Relaxed point defects in Mg3V2O8 (Cmce)

Each is one defect in a periodic cell, named by the atoms that it adds and removes. Nearby atoms may have rearranged, and its site needn't be the most stable one. Unless it was free, the lattice is the bulk crystal's, which may come from another functional.

Ru in place of one V atom (Mg18O48RuV11, charge -1), loosely relaxed in r2SCAN:
78
Lattice="6.0315 0 -8.2917 -3.0157 -5.7188 -8.2917 -3.0157 5.7188 -8.2917" pbc="T T T"
O 0.004 0.019 -22.847
V 0.001 -1.392 -21.731
O 1.395 -1.379 -20.752
Ru -0.011 1.437 -19.771
Mg -1.486 -1.535 -18.672
Mg 1.489 -1.537 -18.67
O -3.034 -0.045 -18.689
O 0.006 -0.153 -18.584
O 0 -2.898 -18.467
V -3.021 1.367 -17.582
O 1.391 -4.377 -16.579
O -1.633 -1.374 -16.582
O 1.64 -1.368 -16.576
Mg -6.026 -0.002 -16.578
Mg 0.002 -0.006 -16.613
O -1.635 1.327 -16.591
O 1.641 1.327 -16.586
O 1.395 4.387 -16.57
V -3.016 -1.398 -15.596
V 3.025 -1.39 -15.592
O 3.021 -2.856 -14.704
O -0.002 2.85 -14.713
O 0.004 0.022 -14.562
Mg 1.502 -4.182 -14.507
O -2.987 0.009 -14.493
O 3.018 0.021 -14.472
Mg -4.517 1.536 -14.495
Mg -1.507 1.529 -14.525
Mg 1.512 1.535 -14.522
O -0.018 -2.84 -14.352
O -2.997 2.879 -14.35
O 3.015 2.854 -14.338
V -0.005 -1.386 -13.445
O 1.464 -4.386 -12.523
O 1.385 -1.355 -12.455
O -4.488 1.332 -12.512
O 1.622 4.346 -12.459
O -1.652 -4.385 -12.443
O -1.388 -1.354 -12.444
Mg -3.019 -0.012 -12.443
Mg 3.015 -0.024 -12.44
O -1.365 1.336 -12.447
O 1.399 1.331 -12.445
O -1.626 4.362 -12.439
Mg 0 5.702 -12.445
V 0.014 1.371 -11.451
O -3.028 -2.876 -10.561
O 0.012 2.844 -10.566
O 3.012 -2.781 -10.394
Mg -1.513 -1.556 -10.367
Mg 1.499 -1.544 -10.358
Mg 4.53 -1.55 -10.354
O -2.993 -0.045 -10.397
O 3.013 -0.018 -10.403
Mg -1.501 4.164 -10.363
O 0.003 -0.038 -10.333
O -0.012 -2.877 -10.173
O -3.003 2.843 -10.17
V -3.009 1.366 -9.291
V 3.012 1.369 -9.274
O -1.392 -4.381 -8.292
O -1.617 -1.355 -8.295
O 1.61 -1.337 -8.284
Mg -0.007 -0.003 -8.292
O -1.62 1.333 -8.294
O 1.612 1.342 -8.293
O -1.393 4.364 -8.295
V 3.008 -1.395 -7.31
O -0.005 2.852 -6.407
O -0.007 0.025 -6.255
O 2.985 0.007 -6.203
Mg -1.515 1.539 -6.221
Mg 1.503 1.536 -6.223
V 0.005 -1.389 -5.146
O -1.384 -1.356 -4.155
O -1.401 1.332 -4.144
V -0.014 1.37 -3.153
O -0.004 -0.038 -2.035

Ru in place of one V atom (Mg18O48RuV11, atomic moments summing to 0.9 μB), loosely relaxed in r2SCAN:
78
Lattice="6.0315 0 -8.2917 -3.0157 -5.7188 -8.2917 -3.0157 5.7188 -8.2917" pbc="T T T"
O 0.005 0.024 -22.844
V 0.003 -1.391 -21.735
O 1.385 -1.355 -20.737
Ru 0.041 1.417 -19.733
Mg -1.505 -1.56 -18.666
Mg 1.514 -1.566 -18.66
O -3.014 -0.043 -18.702
O 0.008 -0.111 -18.585
O 0.002 -2.887 -18.472
V -3.011 1.364 -17.59
O 1.394 -4.383 -16.599
O -1.623 -1.371 -16.588
O 1.638 -1.367 -16.579
Mg 0.006 -0.03 -16.572
O -1.622 1.322 -16.599
O 1.628 1.325 -16.594
O 1.393 4.375 -16.579
V -3.011 -1.397 -15.601
V 3.026 -1.389 -15.593
O 3.029 -2.861 -14.708
O 0.004 2.859 -14.711
Mg -4.505 1.535 -14.553
Mg 1.507 -4.174 -14.542
O -2.996 0.014 -14.495
O 0.008 0.019 -14.544
O 3.019 0.02 -14.477
Mg -1.502 1.536 -14.522
Mg 1.512 1.536 -14.517
O -0.001 -2.85 -14.336
O -3.004 2.868 -14.339
O 3.019 2.856 -14.33
V 0.009 -1.392 -13.433
O 1.561 -4.358 -12.498
Mg -2.995 -0.034 -12.456
O -4.542 1.325 -12.518
O 1.634 4.37 -12.45
Mg 0.002 5.698 -12.45
O -1.628 -4.387 -12.443
O -1.377 -1.363 -12.44
O 1.396 -1.361 -12.438
Mg 3.018 -0.014 -12.443
O -1.382 1.332 -12.447
O 1.391 1.332 -12.44
O -1.628 4.363 -12.445
V 0.001 1.369 -11.453
O -3.011 -2.883 -10.564
O 0 2.84 -10.567
O 2.992 -2.815 -10.431
Mg -1.507 -1.559 -10.365
Mg 1.479 -1.518 -10.354
Mg 4.537 -1.527 -10.359
O -3.012 -0.04 -10.41
O 3.013 -0.036 -10.406
Mg -1.507 4.158 -10.368
O -0.01 -0.033 -10.329
O 0.004 -2.881 -10.18
O -3.023 2.837 -10.177
V -3.014 1.365 -9.29
V 3.014 1.369 -9.288
O -1.388 -4.386 -8.314
O -1.62 -1.355 -8.294
O 1.623 -1.341 -8.285
Mg -0.004 -0.002 -8.29
O -1.628 1.336 -8.296
O 1.625 1.34 -8.298
O -1.386 4.362 -8.298
Mg -3.007 5.709 -8.296
V 3.016 -1.387 -7.304
O 0 2.857 -6.412
O -0.001 0.022 -6.254
O 3.013 0.023 -6.195
Mg -1.507 1.536 -6.221
Mg 1.51 1.538 -6.223
V -0.001 -1.391 -5.143
O -1.391 -1.366 -4.151
O -1.386 1.33 -4.145
V 0.004 1.366 -3.159
O 0.003 -0.043 -2.041

Ru in place of one V atom (Mg48O128RuV31, charge +1, atomic moments summing to 1.8 μB), relaxed in r2SCAN:
208
Lattice="0 11.4376 8.2917 0 11.4376 -8.2917 -12.063 0 8.2917" pbc="T T T"
O -3.004 11.48 -6.182
O 0 11.498 -6.244
V 0 10.078 -5.142
Mg -3.079 11.387 -4.163
O -1.437 12.844 -4.158
Mg 0.001 5.72 -4.144
O -1.377 10.151 -4.134
O -3.038 8.556 -2.266
O 0.001 14.324 -2.185
O 0 5.688 -2.108
Mg -1.544 9.843 -2.065
Mg -4.539 9.88 -2.069
O -2.999 11.404 -2.125
Mg -4.526 15.604 -2.066
Mg -1.545 15.682 -2.058
O 0.001 17.125 -2.108
O -3.015 5.681 -2.038
O -6.029 11.403 -2.038
O 0.001 11.395 -2.018
O -3.029 17.133 -2.029
O -6.039 8.56 -1.88
O 0 8.577 -1.886
O -2.992 14.284 -1.887
O 0.001 20.005 -1.877
V -6.031 7.091 -0.992
V 0 7.097 -0.997
V -9.042 12.812 -1.01
V -3.011 12.812 -0.997
V 0.001 18.54 -0.986
O -1.385 4.37 0.003
Mg -3.016 5.713 -0.002
O -7.415 7.065 0.004
O -4.64 7.058 -0.004
O -1.386 7.06 -0.007
O -10.437 10.092 0.004
O -7.662 10.093 -0.001
O -4.399 10.099 -0.001
O -1.621 10.089 -0.006
Mg -6.034 11.439 -0.002
O -10.444 12.776 -0.036
O -7.665 12.78 -0.005
O -4.397 12.783 -0.01
O -1.613 12.769 -0.019
O -7.419 15.808 0.002
O -4.642 15.81 0.002
O -1.388 15.825 0.003
Mg -3.027 17.168 0.01
O -1.387 18.509 0.003
V 0.001 4.341 0.994
V -9.047 10.062 0.99
V -3.013 10.06 0.989
V -6.031 15.778 0.993
O 0.001 2.865 1.887
O -9.046 8.599 1.888
O -3.016 8.591 1.876
O -6.029 14.308 1.881
O 0.001 14.315 1.873
O -3.015 20.037 1.888
Mg -1.526 1.56 1.985
O -3.008 5.743 2.041
O -6.029 11.468 2.033
Mg -10.536 12.998 1.984
O -3.018 17.194 2.04
Mg -4.529 1.553 2.072
O -6.026 5.748 2.11
O 0.001 5.749 2.108
Mg -10.55 7.267 2.079
Mg -7.534 7.268 2.075
Mg -4.522 7.261 2.068
Mg -1.507 7.268 2.071
O -9.056 11.479 2.109
O -3.011 11.469 2.102
O 0.001 11.474 2.052
Mg -7.533 12.992 2.071
Mg -4.521 12.988 2.072
Mg -1.507 12.993 2.074
O -6.035 17.185 2.11
O 0.001 17.196 2.113
Mg -4.528 18.707 2.075
Mg -1.511 18.705 2.078
O -3.01 2.871 2.273
O -12.062 8.604 2.28
O -6.023 8.591 2.256
O 0.001 8.59 2.262
O -9.052 14.308 2.271
O -3.015 14.311 2.258
O -6.04 20.029 2.255
V -6.018 10.056 3.147
V -9.045 4.341 3.151
V -3.003 4.342 3.162
V 0.001 10.055 3.161
V -9.059 15.78 3.16
V -3.018 15.779 3.151
O -7.415 1.34 4.147
O -4.638 1.337 4.143
O -10.433 4.379 4.141
O -7.657 4.371 4.142
O -4.389 4.374 4.149
Mg -6.029 5.714 4.145
Mg 0.001 5.727 4.145
O -7.656 7.057 4.144
O -4.406 7.065 4.143
O -1.632 7.056 4.146
O -7.403 10.074 4.148
O -4.632 10.09 4.135
O -1.389 10.086 4.145
Mg -8.983 11.387 4.128
Mg -3.01 11.436 4.14
O -10.619 12.848 4.131
O -7.424 12.774 4.143
O -4.646 12.777 4.146
O -1.388 12.782 4.146
O -7.674 15.811 4.147
O -4.405 15.808 4.142
O -1.63 15.817 4.14
Mg -6.032 17.152 4.145
O -10.429 18.493 4.147
O -7.656 18.502 4.143
O -4.405 18.494 4.144
O -7.43 21.527 4.135
O -4.66 21.511 4.147
O -1.611 4.359 4.161
O -10.434 7.073 4.152
O -10.687 10.155 4.159
O -10.45 15.797 4.16
O -1.627 18.511 4.151
V -6.028 1.373 5.135
V -9.04 7.085 5.136
V -3.021 7.101 5.135
Ru -12.059 12.836 5.145
V -6.033 12.81 5.134
V 0.001 12.814 5.135
V -9.04 18.538 5.135
V -3.021 18.523 5.135
O -6.026 2.841 6.024
O -9.024 8.556 6.025
O -3.014 8.567 6.025
O -6.035 14.279 6.022
O 0.001 14.284 6.023
O -9.047 20.005 6.025
Mg -10.554 4.166 6.214
Mg -7.535 4.169 6.217
O -6.031 5.683 6.181
Mg -10.518 9.842 6.228
Mg -7.523 9.881 6.224
Mg -4.522 9.887 6.213
Mg -1.508 9.891 6.216
O -9.063 11.405 6.168
O -3.021 11.402 6.174
O 0.001 11.399 6.246
Mg -7.536 15.604 6.225
Mg -4.527 15.607 6.217
Mg -1.509 15.603 6.213
Mg -10.516 15.682 6.233
O -6.031 17.121 6.181
Mg -10.553 21.328 6.215
Mg -7.539 21.325 6.213
O -9.047 5.681 6.254
O -6.032 11.404 6.253
O -9.032 17.133 6.263
O -9.041 2.844 6.399
O -6.023 8.561 6.411
O -9.07 14.283 6.405
O -3.022 14.281 6.399
V -6.033 7.091 7.3
V -9.051 12.812 7.295
V -3.022 12.812 7.282
O -10.676 4.369 8.295
Mg -9.045 5.714 8.29
O -10.677 7.06 8.285
O -7.423 7.059 8.287
O -4.649 7.064 8.296
O -10.439 10.089 8.286
O -7.661 10.099 8.291
O -4.399 10.094 8.292
O -1.624 10.092 8.296
Mg -12.062 11.401 8.348
Mg -6.028 11.439 8.29
Mg 0 11.43 8.274
O -10.449 12.769 8.274
O -7.666 12.784 8.284
O -4.399 12.781 8.287
O -1.62 12.776 8.256
O -10.672 15.825 8.295
O -7.419 15.81 8.295
O -4.642 15.807 8.294
Mg -9.035 17.167 8.302
O -10.674 18.508 8.295
V -9.047 10.06 9.282
V -3.014 10.062 9.282
V -12.062 15.79 9.287
V -6.03 15.778 9.285
O -9.045 8.591 10.168
O -6.032 14.309 10.174
O -9.054 5.744 10.332
O -6.033 11.469 10.325
O -9.044 17.193 10.332
Mg -10.555 7.269 10.362
Mg -7.54 7.261 10.359
O -9.05 11.469 10.394
Mg -10.555 12.992 10.366
Mg -7.54 12.989 10.365
O -9.047 14.311 10.55
V -6.044 10.057 11.438
O -10.672 10.086 12.436
Mg -9.051 11.437 12.432
O -10.673 12.782 12.438
O -9.041 11.401 14.466

Ru in place of one V atom (Mg48O128RuV31, charge +2, atomic moments summing to 0.9 μB), relaxed in r2SCAN:
208
Lattice="0 11.4376 8.2917 0 11.4376 -8.2917 -12.063 0 8.2917" pbc="T T T"
O -2.993 11.49 -6.175
O -0.001 8.627 -5.987
Mg -3.138 11.344 -4.172
Mg 0.001 5.72 -4.144
O -1.368 10.223 -4.12
O -1.446 12.932 -4.096
Ru -0.006 12.88 -3.159
O -3.058 8.545 -2.269
O -0.011 14.329 -2.19
O 0.001 5.692 -2.106
Mg -1.576 9.806 -2.065
Mg -4.555 9.868 -2.065
O -2.986 11.4 -2.138
Mg -4.529 15.599 -2.058
O -0.001 17.124 -2.108
O -3.014 5.674 -2.04
O -6.029 11.397 -2.04
Mg -1.568 15.736 -2.045
O -3.042 17.141 -2.023
O -6.049 8.553 -1.879
O -2.968 14.283 -1.892
O 0.001 20.005 -1.872
V -6.031 7.085 -0.99
V 0 7.104 -1.005
V -9.038 12.808 -1.022
V -3.003 12.808 -1.003
V 0 18.543 -0.98
O -10.451 12.772 -0.057
O -1.382 4.363 0.006
Mg -3.018 5.708 -0.005
O -7.413 7.063 0.009
O -4.637 7.052 -0.006
O -1.383 7.058 -0.013
O -10.441 10.09 0.01
O -7.665 10.089 -0.001
O -4.392 10.103 -0.005
O -1.61 10.091 -0.023
Mg -6.035 11.437 -0.004
O -7.668 12.774 -0.005
O -4.387 12.783 -0.018
O -1.599 12.759 -0.031
O -7.42 15.801 0.004
O -4.641 15.805 0.004
O -1.39 15.83 0.003
Mg -3.036 17.173 0.02
O -1.388 18.514 0.008
V -9.047 10.061 0.989
V -3.005 10.06 0.981
V -6.032 15.773 0.994
V 0 15.796 0.995
Mg -1.536 1.576 1.926
O -9.046 8.604 1.896
O -3.013 8.59 1.864
Mg -10.522 13.003 1.927
O -6.03 14.302 1.881
O 0.001 14.321 1.868
O -3.014 20.044 1.897
O -3 5.734 2.045
O -9.043 5.756 2.043
O -6.025 11.463 2.031
O -3.02 17.195 2.044
Mg -4.532 1.552 2.068
O -6.02 5.742 2.111
Mg -10.547 7.267 2.085
Mg -7.529 7.266 2.074
Mg -4.519 7.256 2.063
Mg -1.505 7.269 2.067
O -12.059 11.53 2.063
O -9.063 11.483 2.115
O -3.006 11.467 2.093
Mg -7.529 12.987 2.069
Mg -4.519 12.987 2.073
Mg -1.505 12.996 2.075
O -6.04 17.179 2.111
Mg -4.532 18.705 2.077
Mg -1.514 18.704 2.084
O -6.013 8.588 2.247
O -6.047 20.027 2.247
O -3.007 2.869 2.281
O -9.057 14.298 2.285
O -3.014 14.309 2.252
V -9.042 4.338 3.149
V -6.001 10.048 3.141
V -3.02 15.776 3.149
V -2.994 4.34 3.168
V -12.059 10.105 3.153
V -9.069 15.775 3.166
O -7.418 1.335 4.147
O -4.638 1.331 4.14
O -10.431 4.381 4.138
O -7.655 4.365 4.141
Mg -6.029 5.709 4.145
O -7.653 7.048 4.14
O -1.637 7.04 4.144
O -4.408 7.064 4.139
O -4.615 10.082 4.128
O -1.39 10.078 4.145
Mg -8.922 11.331 4.118
Mg -3.004 11.434 4.135
O -7.423 12.763 4.141
O -4.643 12.771 4.148
O -1.388 12.781 4.145
O -4.407 15.802 4.141
O -1.631 15.82 4.138
Mg -6.034 17.146 4.145
O -10.425 18.482 4.144
O -7.653 18.501 4.139
O -4.408 18.486 4.142
O -1.594 4.338 4.175
O -4.376 4.372 4.153
O -10.434 7.081 4.155
O -7.38 10.047 4.154
O -10.684 10.2 4.171
O -10.616 12.87 4.214
O -10.467 15.775 4.17
O -7.687 15.809 4.152
O -1.626 18.519 4.154
O -4.677 21.489 4.151
V -6.03 1.368 5.133
V -9.033 7.071 5.132
V -3.027 7.102 5.133
V -6.031 12.804 5.134
V -9.035 18.54 5.133
V -3.026 18.511 5.132
O -6.023 2.835 6.022
O -8.998 8.541 6.026
O -3.011 8.566 6.022
O -6.039 14.272 6.022
O 0.001 14.284 6.022
O -9.049 20.003 6.024
Mg -10.552 4.16 6.209
Mg -7.531 4.164 6.217
O -6.03 5.678 6.181
Mg -10.48 9.799 6.233
Mg -7.504 9.866 6.231
Mg -4.518 9.884 6.209
Mg -1.507 9.891 6.214
O -9.073 11.396 6.156
O -3.021 11.398 6.17
O -12.055 11.483 6.231
Mg -7.534 15.599 6.232
Mg -4.53 15.603 6.217
Mg -1.509 15.598 6.209
Mg -10.497 15.73 6.238
O -6.031 17.116 6.181
Mg -10.553 21.328 6.214
Mg -7.542 21.32 6.208
O -9.046 5.672 6.252
O -6.03 11.396 6.253
O -9.021 17.139 6.267
O -9.037 2.839 6.391
O -12.062 8.598 6.398
O -6.01 8.552 6.414
O -9.094 14.282 6.401
O -3.025 14.278 6.392
V -6.03 7.084 7.303
V -9.06 12.807 7.289
V -3.023 12.809 7.271
O -1.61 12.774 8.235
O -10.676 4.364 8.297
Mg -9.043 5.709 8.287
O -10.68 7.058 8.279
O -7.425 7.053 8.286
O -4.649 7.063 8.303
O -10.446 10.09 8.271
O -7.663 10.101 8.29
O -4.393 10.092 8.292
O -1.619 10.092 8.302
Mg -6.025 11.439 8.288
O -10.462 12.762 8.264
O -7.677 12.783 8.274
O -4.393 12.776 8.286
O -10.675 15.827 8.29
O -7.42 15.806 8.295
O -4.64 15.801 8.295
Mg -9.029 17.171 8.309
O -10.675 18.513 8.3
Mg -12.057 11.383 8.379
V -12.06 4.339 9.288
V -9.051 10.059 9.275
V -3.011 10.064 9.284
V -6.029 15.774 9.284
O -12.058 2.86 10.196
O -9.046 8.59 10.159
O -6.032 14.303 10.172
O -9.061 5.733 10.335
O -6.035 11.465 10.322
O -12.062 5.747 10.397
Mg -10.555 7.269 10.36
Mg -7.541 7.255 10.355
O -12.062 11.475 10.354
O -9.053 11.466 10.386
Mg -10.556 12.996 10.368
Mg -7.542 12.988 10.364
O -12.061 17.203 10.404
O -9.048 14.309 10.543
O -12.062 8.589 10.551
V -6.058 10.05 11.432
V -12.061 10.051 11.456
Mg -12.06 5.731 12.434
O -10.67 10.079 12.437
O -7.442 10.083 12.42
Mg -9.056 11.434 12.428
O -10.672 12.781 12.436
V -12.062 12.814 13.425
O -12.062 11.394 14.531
O -9.039 11.397 14.461
Mg -12.061 11.425 16.553
